Relaxed structures from a DFT study of an O vacancy near the interface of amorphous HfO2 on amorphous In3GaZn2O8

They can include metastable forms and reference structures, such as a clean host or a free molecule. Learned potentials proposed many of the starting structures, and made any amorphous part.

A reaction's end (Ga10H2Hf40In30O159Zn20, charge +2), relaxed in r2SCAN:
261
Lattice="11 0 0 0 11 0 0 0 26.6804" pbc="T T T"
In 1.751 9.247 0.212
O 4.338 5.723 0.308
H 5.181 0.461 0.696
Ga 0.814 4.096 0.744
O 3.563 8.334 0.713
H 4.447 0.648 0.811
In 9.63 1.782 0.941
O 10.494 5.446 0.923
O 0.381 7.818 1.115
O 6.573 10.107 1.197
Zn 5.086 2.538 1.291
O 7.007 5.223 1.449
Zn 6.851 7.23 1.4
O 8.773 7.456 1.654
In 9.812 9.343 1.784
O 0.576 2.595 1.893
O 0.804 10.22 1.901
In 1.907 0.986 2.008
O 1.889 5.051 2.024
In 3.663 6.441 2.095
In 4.865 9.421 2.165
In 8.9 5.258 2.33
O 9.15 0.24 2.438
Zn 7.179 0.475 2.403
Ga 0.718 6.49 2.419
O 3.563 2.227 2.467
O 6.372 2.323 2.721
O 9.157 3.147 2.729
O 5.399 7.516 2.797
O 3.21 10.478 2.937
Zn 6.228 4.283 2.983
O 2.141 7.382 3.23
Zn 3.007 3.832 3.396
O 4.556 5.026 3.545
O 10.438 5.991 3.672
In 1.626 9.29 3.742
O 5.812 10.68 3.695
Zn 4.348 0.95 3.868
O 10.372 9.09 3.9
In 10.995 3.308 3.981
Zn 7.885 2.442 4.094
O 7.658 5.367 4.122
O 0.721 1.219 4.222
In 9.969 0.087 4.539
In 9.296 7.435 4.702
In 5.701 6.602 4.751
O 7.325 8.04 4.85
O 1.804 3.917 4.855
O 8.059 0.677 4.989
In 6.692 9.893 5.423
O 3.516 1.333 5.506
O 9.724 3.603 5.575
O 3.79 6.911 5.705
O 7.017 3.065 5.756
O 1.886 9.303 5.785
Ga 8.022 4.644 5.867
In 1.562 1.18 6.244
In 2.597 5.245 6.283
O 6.317 5.536 6.405
O 4.777 9.664 6.389
O 10.704 0.056 6.525
O 9.898 8.007 6.58
Ga 3.361 8.461 6.594
Ga 4.259 0.378 6.926
Zn 5.478 3.545 6.944
In 7.623 1.411 7.041
Zn 0.361 9.19 7.016
O 7.523 10.329 7.255
O 8.873 5.357 7.356
O 5.56 1.53 7.451
O 0.981 5.549 7.477
O 3.824 4.234 7.551
In 10.564 3.978 7.652
O 2.726 0.284 7.905
O 0.875 2.284 7.917
Ga 9.15 7.075 7.948
O 9.105 2.341 8.087
Zn 6.35 6.066 8.224
O 2.835 8.084 8.312
In 10.335 0.585 8.574
O 6.343 4.084 8.814
O 7.541 7.547 8.76
O 0.506 9.772 8.885
Zn 1.454 6.718 9.005
In 7.032 9.651 9.139
O 10.414 7.035 9.29
Zn 2.136 1.957 9.373
Zn 5.419 1.287 9.47
In 4.322 4.457 9.619
In 2.637 9.803 9.554
O 4.979 10.358 9.613
O 7.303 1.211 9.68
O 9.061 10.033 9.748
In 8.024 3.364 9.772
O 10.04 4.261 9.786
O 3.997 2.435 9.903
O 5.279 6.425 9.865
O 2.647 5.656 10.248
Ga 10.514 8.803 10.28
O 10.447 1.214 10.521
O 1.329 8.021 10.734
O 2.319 0.468 10.755
Ga 9.806 5.918 10.786
In 7.013 7.059 11.06
In 3.754 7.208 11.12
In 8.54 0.572 11.248
O 1.666 2.972 11.198
O 8.012 5.258 11.176
O 6.65 9.085 11.199
O 9.172 7.664 11.347
In 10.617 3.046 11.585
O 3.535 9.164 11.623
Ga 5.152 10.118 11.595
O 8.508 2.69 11.771
Zn 0.768 0.394 11.856
In 3.571 1.917 11.953
O 4.072 4.087 12.08
In 2.039 4.8 12.121
O 10.807 9.709 12.097
O 5.449 0.887 12.23
O 10.878 5.247 12.18
O 5.387 6.784 12.569
In 1.351 8.37 12.81
Zn 8.074 4.213 12.905
O 8.069 10.707 13.033
In 9.132 8.808 13.114
O 10.834 1.528 13.158
O 2.592 6.605 13.212
Ga 5.002 5.108 13.257
O 2.634 1.002 13.605
O 5.213 9.854 13.69
O 6.415 4.097 13.784
O 10.715 7.52 13.891
O 1.245 3.946 13.969
Zn 5.87 8.049 14.041
O 7.722 7.694 14.062
Hf 6.382 0.408 14.218
O 9.215 4.607 14.409
Hf 10.987 5.605 14.377
Zn 3.397 10.368 14.379
Zn 9.792 0.738 14.664
Hf 1.194 2.049 14.694
O 2.24 8.781 14.713
O 4.343 5.294 15
O 5.216 1.932 15.075
Hf 3.165 6.978 15.332
O 8.114 0.376 15.395
O 0.513 10.981 15.385
Zn 8.296 6.724 15.563
O 10.432 2.432 15.678
Hf 5.848 3.889 15.748
O 4.893 7.999 15.722
O 1.502 5.926 15.84
O 2.48 2.384 16.239
O 5.864 10.758 16.191
O 7.511 2.776 16.344
O 10.003 5.954 16.266
Hf 9.25 3.875 16.418
O 7.003 5.419 16.377
O 3.151 10.693 16.358
Hf 1.346 9.744 16.651
Hf 4.36 1.222 16.818
O 7.648 7.933 17.061
Hf 7.842 0.897 17.301
O 4.694 3.423 17.349
O 2.523 7.811 17.303
O 10.828 8.27 17.336
Hf 5.849 8.96 17.272
O 0.144 4.112 17.598
Hf 0.623 6.385 17.646
O 9.564 10.664 17.657
Hf 2.007 3.288 17.931
O 8.637 4.617 18.23
O 5.976 1.294 18.28
O 9.225 2.034 18.312
Hf 7.083 6.001 18.347
Hf 9.082 8.793 18.318
O 5.302 7.314 18.394
O 7.285 10.057 18.504
O 1.368 10.601 18.504
O 3.38 1.859 18.669
O 2.206 5.181 18.722
O 4.611 9.805 18.739
O 0.871 2.082 19.085
Hf 3.506 8.07 19.162
Hf 10.495 0.507 19.287
Hf 5.224 2.987 19.391
Hf 10.061 3.645 19.432
O 6.072 4.758 19.423
O 10.673 5.847 19.52
O 8.35 7.164 19.477
O 1.454 7.695 19.741
Hf 2.604 0.545 20.049
O 10.117 9.385 19.953
Hf 6.228 10.986 20.132
O 6.788 2.244 20.504
Hf 1.525 5.759 20.624
O 3.692 6.689 20.633
O 4.554 1.059 20.731
O 2.95 9.571 20.738
O 9.884 1.931 20.75
O 8.735 4.44 20.776
O 0.74 0.098 21.009
O 0.538 3.977 21.013
O 7.975 10.879 21.041
O 4.254 3.715 21.066
Hf 9.291 6.327 21.138
Hf 0.728 9.02 21.215
O 2.318 1.906 21.604
O 5.818 9.575 21.61
O 0.102 6.963 21.905
Hf 0.386 2.123 22.043
Hf 7.466 3.394 21.953
Hf 4.434 5.519 22.128
O 8.005 7.604 22.054
O 6.431 5.129 22.373
O 2.301 5.662 22.501
Hf 8 9.569 22.492
Hf 4.1 2.216 22.564
Hf 4.043 9.126 22.556
O 1.995 8.563 22.843
O 10.084 9.398 22.774
O 3.997 0.083 23.074
O 8.875 5.418 23.091
O 6.117 2.259 23.233
O 4.87 7.319 23.221
O 8.773 2.634 23.342
O 4.038 4.087 23.552
O 0.538 0.674 23.706
O 0.363 3.25 23.783
Hf 7.227 6.591 23.757
Hf 1.362 6.876 23.785
O 7.146 8.651 24.203
O 8.419 10.904 24.223
O 3.09 1.935 24.478
Hf 9.666 4.236 24.536
Hf 10.385 10.264 24.605
Hf 7.423 1.773 24.765
O 3.835 9.189 24.782
O 10.944 5.917 24.917
O 5.731 5.748 24.965
O 2.825 6.317 25.033
Hf 3.974 0.18 25.057
O 5.932 0.253 25.247
Hf 1.089 1.95 25.235
O 0.515 8.54 25.227
O 8.009 3.561 25.53
Hf 3.816 4.343 25.505
O 8.393 6.303 25.482
Hf 4.537 7.379 25.574
Hf 7.263 9.817 25.959
O 10.859 0.557 26.18
O 5.276 3.122 26.231
O 10.573 3.159 26.206
O 2.148 3.536 26.277
Zn 6.701 4.721 26.319
Hf 10.022 7.118 26.305
O 9.235 9.189 26.284
O 2.483 0.283 26.524
O 6.19 8.097 26.494
O 7.976 0.995 26.608

A reaction's end (Ga10H2Hf40In30O159Zn20, charge +2), relaxed in HSE06:
261
Lattice="11 0 0 0 11 0 0 0 26.6804" pbc="T T T"
O 7.963 1.248 0.021
In 1.705 9.3 0.238
O 4.325 5.778 0.28
H 7.257 1.66 0.542
H 4.541 0.31 0.75
Ga 0.816 4.121 0.718
O 3.525 8.402 0.676
O 10.486 5.466 0.918
In 9.742 1.835 1.047
O 0.357 7.86 1.123
Zn 4.833 1.886 1.154
O 6.787 9.972 1.266
O 7.037 5.286 1.411
Zn 6.837 7.332 1.445
O 8.775 7.462 1.663
In 9.782 9.347 1.787
O 0.573 2.672 1.948
O 1.929 5.098 1.927
O 0.774 10.268 1.929
In 3.667 6.553 2.039
In 4.832 9.572 2.029
O 9.192 0.267 2.432
In 1.771 1.028 2.409
O 6.436 2.231 2.396
Zn 5.896 4.089 2.361
In 8.876 5.295 2.355
Ga 0.717 6.476 2.371
Zn 7.212 0.325 2.578
O 3.5 2.195 2.593
O 9.143 3.207 2.78
O 5.349 7.64 2.761
O 3.126 10.434 3.039
O 2.125 7.362 3.201
Zn 3.002 3.933 3.313
O 4.623 5.056 3.384
O 10.505 5.941 3.644
O 5.726 10.695 3.711
In 1.568 9.208 3.766
O 10.311 9.084 3.908
Zn 4.235 0.88 3.974
Zn 7.716 2.502 3.959
In 10.956 3.498 4.049
O 7.9 5.637 4.247
O 0.633 1.305 4.292
In 9.918 0.093 4.547
In 5.727 6.579 4.66
In 9.207 7.39 4.671
O 1.821 4.039 4.788
O 7.248 8.109 4.834
O 7.993 0.7 4.887
In 6.595 9.894 5.449
O 3.417 1.312 5.595
O 7.016 3.11 5.664
O 9.75 3.68 5.67
O 3.794 6.912 5.678
O 1.831 9.266 5.799
Ga 8.044 4.675 5.88
In 1.491 1.116 6.318
In 2.576 5.276 6.285
O 6.29 5.529 6.352
O 4.717 9.694 6.431
O 10.638 0.026 6.523
O 9.859 7.917 6.548
Ga 3.336 8.448 6.586
In 7.602 1.456 6.936
Zn 5.474 3.589 6.914
Ga 4.218 0.392 7.011
Zn 0.283 9.144 7.006
O 7.491 10.391 7.23
O 5.552 1.565 7.409
O 3.812 4.268 7.533
O 8.78 5.309 7.472
O 0.974 5.516 7.506
In 10.543 3.97 7.698
O 0.817 2.25 7.947
O 2.679 0.265 7.968
Ga 9.121 7.042 7.954
O 9.058 2.305 8.065
Zn 6.347 6.051 8.188
O 2.797 8.082 8.301
In 10.252 0.563 8.586
O 7.509 7.568 8.73
O 6.319 4.077 8.807
O 0.433 9.756 8.872
Zn 1.44 6.708 9.02
In 7.016 9.667 9.111
O 10.381 7.018 9.299
Zn 2.1 1.923 9.398
Zn 5.427 1.335 9.454
In 4.294 4.456 9.587
In 2.558 9.763 9.573
O 5.016 10.402 9.571
O 7.291 1.268 9.736
In 8.004 3.362 9.763
O 10.017 4.231 9.802
O 5.262 6.401 9.848
O 9.013 10.043 9.759
O 3.968 2.444 9.9
O 2.644 5.66 10.271
Ga 10.469 8.795 10.283
O 10.413 1.197 10.528
O 1.288 8.044 10.73
O 2.299 0.437 10.777
Ga 9.783 5.902 10.791
In 6.991 7.051 11.006
In 3.777 7.178 11.142
O 1.643 2.96 11.206
O 7.994 5.263 11.165
O 6.618 9.06 11.165
In 8.508 0.592 11.267
O 9.143 7.658 11.34
O 3.552 9.139 11.54
Ga 5.143 10.122 11.542
In 10.603 3.029 11.584
O 8.512 2.707 11.779
Zn 0.732 0.377 11.86
In 3.555 1.906 11.943
O 4.043 4.066 12.102
In 2.029 4.783 12.12
O 10.778 9.688 12.111
O 5.417 0.871 12.226
O 10.87 5.234 12.173
O 5.398 6.753 12.563
In 1.308 8.328 12.806
Zn 8.05 4.214 12.905
O 8.033 10.688 13.019
In 9.102 8.796 13.097
O 10.83 1.524 13.167
O 2.598 6.606 13.188
Ga 4.983 5.09 13.262
O 2.636 1.01 13.604
O 5.187 9.845 13.675
O 6.396 4.088 13.795
O 10.687 7.496 13.873
O 1.242 3.949 13.965
Zn 5.86 8.046 14.021
O 7.718 7.74 14.111
Hf 6.366 0.385 14.207
O 9.196 4.611 14.413
Hf 10.972 5.588 14.371
Zn 3.378 10.361 14.369
Zn 9.799 0.751 14.699
Hf 1.199 2.047 14.684
O 2.218 8.771 14.693
O 4.336 5.295 15.004
O 5.226 1.919 15.086
Hf 3.161 6.982 15.327
O 8.1 0.395 15.385
O 0.522 10.99 15.404
Zn 8.288 6.72 15.573
O 10.442 2.449 15.669
O 4.888 7.992 15.718
Hf 5.842 3.882 15.755
O 1.494 5.937 15.822
O 2.482 2.367 16.235
O 5.864 10.742 16.192
O 10.006 5.944 16.261
O 7.502 2.778 16.36
Hf 9.244 3.87 16.42
O 6.998 5.408 16.389
O 3.156 10.676 16.357
Hf 1.353 9.74 16.655
Hf 4.358 1.212 16.814
O 7.646 7.919 17.087
Hf 7.832 0.894 17.296
O 4.678 3.408 17.349
O 2.525 7.805 17.303
O 10.828 8.264 17.343
Hf 5.848 8.944 17.273
O 0.155 4.111 17.59
Hf 0.619 6.372 17.631
O 9.55 10.659 17.657
Hf 2.018 3.283 17.917
O 8.657 4.623 18.226
O 5.964 1.279 18.279
O 9.241 2.034 18.284
Hf 9.084 8.792 18.326
Hf 7.091 5.99 18.354
O 5.306 7.298 18.397
O 7.28 10.052 18.507
O 1.367 10.603 18.504
O 3.379 1.853 18.669
O 2.201 5.176 18.708
O 4.619 9.775 18.752
O 0.885 2.086 19.078
Hf 3.511 8.047 19.17
Hf 10.507 0.509 19.268
Hf 5.214 2.969 19.392
Hf 10.085 3.638 19.416
O 6.09 4.725 19.411
O 10.691 5.846 19.517
O 8.362 7.158 19.48
O 1.469 7.697 19.753
O 10.123 9.395 19.954
Hf 2.597 0.552 20.056
Hf 6.209 10.963 20.133
O 6.781 2.233 20.492
Hf 1.534 5.754 20.617
O 3.677 6.638 20.618
O 4.544 1.047 20.733
O 9.897 1.924 20.717
O 8.751 4.444 20.748
O 2.942 9.577 20.749
O 0.738 0.103 21.003
O 0.536 3.97 21.013
O 4.269 3.702 21.083
Hf 9.312 6.323 21.125
O 7.942 10.869 21.067
Hf 0.743 9.022 21.212
O 2.313 1.897 21.631
O 5.808 9.551 21.61
Hf 7.468 3.422 21.892
O 0.113 6.972 21.897
Hf 0.369 2.115 22.049
O 8.018 7.587 22.047
Hf 4.416 5.507 22.151
O 6.431 5.138 22.35
O 2.291 5.652 22.501
Hf 8.003 9.541 22.488
Hf 4.086 2.21 22.585
Hf 4.047 9.156 22.583
O 10.065 9.401 22.784
O 1.993 8.572 22.856
O 4.053 0.112 23.12
O 8.887 5.397 23.067
O 6.143 2.264 23.205
O 8.804 2.607 23.242
O 4.835 7.313 23.212
O 4.059 4.077 23.58
O 0.519 0.666 23.715
Hf 7.244 6.559 23.739
O 0.366 3.222 23.792
Hf 1.353 6.875 23.78
O 7.148 8.618 24.185
O 8.421 10.893 24.272
O 3.148 1.953 24.522
Hf 9.7 4.22 24.509
Hf 7.462 1.755 24.604
Hf 10.394 10.246 24.617
O 3.919 9.208 24.755
O 5.737 5.744 24.943
O 10.936 5.908 24.907
O 2.806 6.31 25.022
Hf 4 0.193 25.122
O 0.486 8.519 25.236
O 6.015 0.282 25.298
Hf 1.099 1.887 25.273
O 7.962 3.559 25.38
Hf 3.818 4.319 25.549
O 8.399 6.305 25.462
Hf 4.515 7.365 25.517
Hf 7.226 9.732 25.944
O 2.279 0.21 26.235
O 10.71 0.594 26.178
O 10.561 3.171 26.221
O 2.126 3.517 26.261
Zn 6.731 4.724 26.281
Hf 10.017 7.117 26.305
O 9.213 9.185 26.281
O 5.207 3.187 26.472
O 6.144 8.092 26.473

A reaction's end (Ga10H2Hf40In30O159Zn20, charge +2), relaxed in HSE06:
261
Lattice="11 0 0 0 11 0 0 0 26.6804" pbc="T T T"
In 1.747 9.242 0.217
O 4.326 5.769 0.313
H 5.2 0.467 0.692
O 3.561 8.359 0.711
H 4.463 0.674 0.786
Ga 0.803 4.093 0.753
In 9.64 1.773 0.94
O 10.493 5.457 0.933
O 0.376 7.831 1.113
O 6.535 10.173 1.19
Zn 5.1 2.512 1.32
O 7.034 5.238 1.448
Zn 6.853 7.232 1.4
O 8.777 7.484 1.639
In 9.82 9.355 1.784
In 1.94 0.975 1.938
O 0.605 2.571 1.888
O 0.806 10.227 1.902
O 1.886 5.069 2.008
In 3.66 6.466 2.1
In 4.865 9.431 2.157
In 8.912 5.261 2.341
O 9.148 0.242 2.432
Ga 0.71 6.497 2.413
Zn 7.173 0.472 2.46
O 3.566 2.208 2.491
O 6.425 2.352 2.712
O 9.206 3.159 2.732
O 5.391 7.537 2.803
O 3.2 10.466 2.923
Zn 6.241 4.305 2.979
O 2.132 7.402 3.206
Zn 3.007 3.85 3.362
O 4.56 5.046 3.52
O 10.415 6.051 3.661
In 1.617 9.297 3.732
O 5.787 10.674 3.719
Zn 4.285 0.909 3.906
O 10.363 9.114 3.901
In 0.015 3.272 4
Zn 7.918 2.469 4.105
O 7.662 5.357 4.121
O 0.69 1.222 4.281
In 9.958 0.09 4.552
In 9.286 7.469 4.696
O 1.802 3.977 4.812
In 5.686 6.604 4.752
O 7.315 8.043 4.851
O 8.052 0.674 4.978
In 6.669 9.883 5.433
O 3.478 1.288 5.552
O 9.727 3.606 5.567
O 3.773 6.903 5.707
O 7.026 3.067 5.769
O 1.871 9.308 5.77
Ga 8.022 4.648 5.868
In 1.54 1.094 6.284
In 2.584 5.234 6.286
O 6.325 5.551 6.392
O 4.761 9.652 6.399
O 10.672 0.018 6.544
O 9.899 7.96 6.581
Ga 3.338 8.457 6.587
Ga 4.254 0.356 6.967
In 7.614 1.407 7.028
Zn 5.487 3.542 6.961
Zn 0.345 9.165 7.023
O 7.494 10.335 7.253
O 5.558 1.523 7.447
O 8.868 5.324 7.37
O 3.841 4.269 7.548
O 0.984 5.494 7.498
In 10.556 3.942 7.652
O 2.721 0.24 7.939
O 0.863 2.245 7.919
Ga 9.154 7.037 7.953
O 9.101 2.308 8.075
Zn 6.343 6.051 8.223
O 2.785 8.086 8.293
In 10.309 0.565 8.587
O 6.341 4.081 8.829
O 7.544 7.531 8.751
O 0.473 9.758 8.897
Zn 1.451 6.692 9.015
In 7.037 9.623 9.133
O 10.408 7.013 9.3
Zn 2.128 1.928 9.384
Zn 5.429 1.294 9.475
In 4.31 4.452 9.613
In 2.596 9.766 9.577
O 5.031 10.363 9.595
O 7.31 1.26 9.708
In 8.025 3.358 9.771
O 10.025 4.239 9.784
O 9.037 10.034 9.76
O 3.99 2.437 9.906
O 5.269 6.407 9.873
O 2.653 5.653 10.272
Ga 10.495 8.791 10.291
O 10.432 1.197 10.528
O 1.309 8.028 10.747
O 2.314 0.444 10.767
Ga 9.799 5.899 10.791
In 7.001 7.035 11.044
O 1.657 2.961 11.2
O 8.011 5.255 11.179
In 3.768 7.176 11.16
O 6.644 9.047 11.189
In 8.526 0.583 11.254
O 9.164 7.652 11.342
In 10.617 3.03 11.576
O 3.561 9.141 11.559
Ga 5.162 10.106 11.566
O 8.523 2.696 11.775
Zn 0.752 0.38 11.863
In 3.564 1.903 11.945
O 4.054 4.068 12.099
In 2.034 4.779 12.126
O 10.793 9.691 12.115
O 5.432 0.87 12.221
O 10.877 5.225 12.175
O 5.398 6.755 12.577
In 1.312 8.328 12.818
Zn 8.063 4.2 12.913
O 8.048 10.697 13.017
In 9.109 8.799 13.095
O 10.842 1.532 13.165
O 2.602 6.601 13.196
Ga 4.987 5.088 13.27
O 2.642 1.01 13.604
O 5.201 9.849 13.681
O 6.402 4.086 13.793
O 10.689 7.492 13.878
O 1.251 3.949 13.971
Zn 5.866 8.047 14.035
O 7.724 7.733 14.101
Hf 6.375 0.396 14.211
O 9.204 4.604 14.419
Hf 10.976 5.585 14.378
Zn 3.386 10.361 14.376
Zn 9.801 0.759 14.69
Hf 1.204 2.047 14.692
O 2.224 8.772 14.697
O 4.341 5.295 15.01
O 5.226 1.923 15.084
Hf 3.16 6.98 15.335
O 8.106 0.398 15.384
O 0.522 10.992 15.4
Zn 8.291 6.727 15.577
O 10.448 2.453 15.677
O 4.884 7.998 15.722
Hf 5.851 3.886 15.757
O 1.492 5.937 15.834
O 2.48 2.382 16.246
O 5.867 10.753 16.193
O 10.004 5.946 16.266
O 7.509 2.78 16.358
Hf 9.248 3.874 16.431
O 7.001 5.415 16.389
O 3.153 10.689 16.356
Hf 1.351 9.746 16.658
Hf 4.359 1.224 16.819
O 7.642 7.926 17.086
Hf 7.833 0.896 17.297
O 4.697 3.407 17.349
O 2.518 7.814 17.303
O 10.82 8.27 17.345
Hf 5.843 8.956 17.277
O 0.14 4.117 17.609
Hf 0.612 6.381 17.642
O 9.547 10.666 17.663
Hf 1.999 3.288 17.932
O 8.641 4.627 18.236
O 5.971 1.288 18.285
O 9.232 2.038 18.298
Hf 9.077 8.797 18.331
Hf 7.082 6.003 18.356
O 5.298 7.312 18.399
O 7.275 10.057 18.504
O 1.363 10.609 18.503
O 3.378 1.868 18.672
O 2.193 5.182 18.719
O 4.609 9.792 18.743
O 0.875 2.085 19.09
Hf 3.502 8.063 19.169
Hf 10.496 0.514 19.28
Hf 5.221 2.98 19.396
Hf 10.056 3.651 19.436
O 6.072 4.747 19.414
O 10.673 5.855 19.527
O 8.347 7.168 19.489
O 1.458 7.701 19.749
O 10.12 9.4 19.953
Hf 2.598 0.557 20.051
Hf 6.218 10.982 20.134
O 6.779 2.246 20.511
Hf 1.52 5.768 20.625
O 3.68 6.674 20.633
O 4.546 1.063 20.729
O 9.888 1.933 20.739
O 2.946 9.577 20.739
O 8.732 4.447 20.781
O 0.74 0.109 21.003
O 0.533 3.983 21.009
O 7.961 10.873 21.041
O 4.273 3.719 21.084
Hf 9.289 6.332 21.144
Hf 0.728 9.03 21.216
O 2.316 1.915 21.606
O 5.814 9.579 21.617
O 0.103 6.974 21.904
Hf 0.381 2.135 22.035
Hf 7.444 3.415 21.951
Hf 4.418 5.527 22.15
O 8.009 7.611 22.064
O 6.421 5.151 22.382
O 2.29 5.67 22.506
Hf 7.998 9.575 22.495
Hf 4.096 2.223 22.569
Hf 4.042 9.14 22.562
O 1.992 8.574 22.844
O 10.085 9.405 22.782
O 4.006 0.097 23.079
O 8.866 5.431 23.088
O 6.113 2.274 23.235
O 4.863 7.332 23.217
O 8.758 2.659 23.332
O 4.029 4.09 23.571
O 0.514 0.699 23.697
O 0.337 3.267 23.778
Hf 7.224 6.606 23.759
Hf 1.356 6.891 23.786
O 7.149 8.663 24.213
O 8.422 10.908 24.21
O 3.069 1.925 24.479
Hf 9.647 4.263 24.543
Hf 10.386 10.277 24.606
Hf 7.438 1.777 24.743
O 3.846 9.207 24.775
O 10.94 5.937 24.922
O 5.728 5.778 24.979
O 2.828 6.348 25.03
Hf 3.977 0.192 25.06
O 5.937 0.277 25.244
Hf 1.073 1.983 25.214
O 0.519 8.559 25.236
O 7.992 3.567 25.517
Hf 3.801 4.384 25.52
O 8.403 6.299 25.473
Hf 4.541 7.406 25.583
Hf 7.267 9.846 25.965
O 10.883 0.573 26.174
O 10.557 3.171 26.214
O 5.233 3.17 26.279
O 2.13 3.558 26.264
Zn 6.686 4.714 26.325
Hf 10.011 7.133 26.315
O 9.238 9.207 26.283
O 2.508 0.262 26.545
O 6.188 8.135 26.512
O 8.012 0.995 26.573
